Relaxed crystal structures

Tl4SrTeSe2 (I4/mcm), relaxed in r2SCAN+rVV10:
{"group": "I4/mcm", "cell": {"a": 8.517, "c": 13.442}, "sites": [["Tl", "16l", 0.1431, 0.6431, 0.1522], ["Sr", "4c", 0, 0, 0], ["Te", "4a", 0, 0, 0.25], ["Se", "8h", 0.3279, 0.8279, 0]]}

Li2Pb2TeSe2 (R-3m), relaxed in r2SCAN+rVV10:
{"group": "R-3m", "cell": {"a": 4.388, "c": 32.694}, "sites": [["Te", "3a", 0, 0, 0], ["Pb", "6c", 0, 0, 0.3937], ["Se", "6c", 0, 0, 0.218], ["Li", "6c", 0, 0, 0.1391]]}

Ag2Ga2TeSe3 (C2), relaxed in r2SCAN+rVV10:
{"group": "I2", "cell": {"a": 6.148, "b": 6.002, "c": 11.191, "beta": 88.59}, "sites": [["Ag", "4c", 0.7401, 0.005, 0.1348], ["Ga", "4c", 0.2589, 0.4803, 0.1274], ["Te", "2a", 0, 0.7205, 0], ["Se", "2b", 0.5, 0.2615, 0], ["Se", "4c", 0.0352, 0.2354, 0.2507]]}

Li2Sn2TeSe2 (R-3m), relaxed in r2SCAN+rVV10:
{"group": "R-3m", "cell": {"a": 4.334, "c": 32.026}, "sites": [["Te", "3a", 0, 0, 0], ["Sn", "6c", 0, 0, 0.3929], ["Se", "6c", 0, 0, 0.2193], ["Li", "6c", 0, 0, 0.1385]]}

Na2Pb2TeSe2 (R-3m), relaxed in r2SCAN+rVV10:
{"group": "R-3m", "cell": {"a": 4.588, "c": 33.378}, "sites": [["Te", "3a", 0, 0, 0], ["Pb", "6c", 0, 0, 0.3899], ["Se", "6c", 0, 0, 0.2258], ["Na", "6c", 0, 0, 0.1367]]}

KNa3Pb4Te2Se4 (R-3m), relaxed in r2SCAN+rVV10:
{"group": "R-3m", "cell": {"a": 9.322, "c": 33.625}, "sites": [["Te", "3a", 0, 0, 0], ["Te", "9e", 0.5, 0, 0], ["Pb", "6c", 0, 0, 0.3909], ["Pb", "18h", 0.4974, 0.5026, 0.3876], ["Se", "6c", 0, 0, 0.23], ["Se", "18h", 0.4914, 0.5086, 0.2277], ["K", "6c", 0, 0, 0.1354], ["Na", "18h", 0.4991, 0.5009, 0.1359]]}

Na2BaPb2TeSe3 (R3m), relaxed in r2SCAN+rVV10:
{"group": "R3m", "cell": {"a": 4.618, "c": 44.84}, "sites": [["Se", "3a", 0, 0, 0], ["Pb", "3a", 0, 0, 0.7041], ["Se", "3a", 0, 0, 0.409], ["Ba", "3a", 0, 0, 0.117], ["Te", "3a", 0, 0, 0.8326], ["Pb", "3a", 0, 0, 0.5407], ["Se", "3a", 0, 0, 0.2457], ["Na", "3a", 0, 0, 0.9331], ["Na", "3a", 0, 0, 0.3112]]}

HgZn3TeSe3 (R3m), relaxed in r2SCAN+rVV10:
{"group": "R3m", "cell": {"a": 8.318, "c": 10.143}, "sites": [["Te", "3a", 0, 0, 0], ["Hg", "3a", 0, 0, 0.2694], ["Zn", "9b", 0.8268, 0.1732, 0.9275], ["Se", "9b", 0.1751, 0.8249, 0.3502]]}

CdZn3TeSe3 (R3m), relaxed in r2SCAN+rVV10:
{"group": "R3m", "cell": {"a": 8.312, "c": 10.125}, "sites": [["Te", "3a", 0, 0, 0], ["Cd", "3a", 0, 0, 0.2709], ["Zn", "9b", 0.8278, 0.1722, 0.9228], ["Se", "9b", 0.1748, 0.8252, 0.3448]]}

HgZn4TeSe4 (Imm2), relaxed in r2SCAN+rVV10:
{"group": "Imm2", "cell": {"a": 20.737, "b": 4.094, "c": 5.795}, "sites": [["Hg", "2a", 0, 0, 0.968], ["Te", "2b", 0, 0.5, 0.2922], ["Zn", "4c", 0.3897, 0, 0.0096], ["Se", "4c", 0.1114, 0, 0.7445], ["Zn", "4c", 0.2032, 0, 0.0093], ["Se", "4c", 0.2971, 0, 0.748]]}

Na2Pb2TeSe2 (R-3m), relaxed in r2SCAN:
{"group": "R-3m", "cell": {"a": 4.615, "c": 33.588}, "sites": [["Te", "3a", 0, 0, 0], ["Pb", "6c", 0, 0, 0.3899], ["Se", "6c", 0, 0, 0.2258], ["Na", "6c", 0, 0, 0.1366]]}
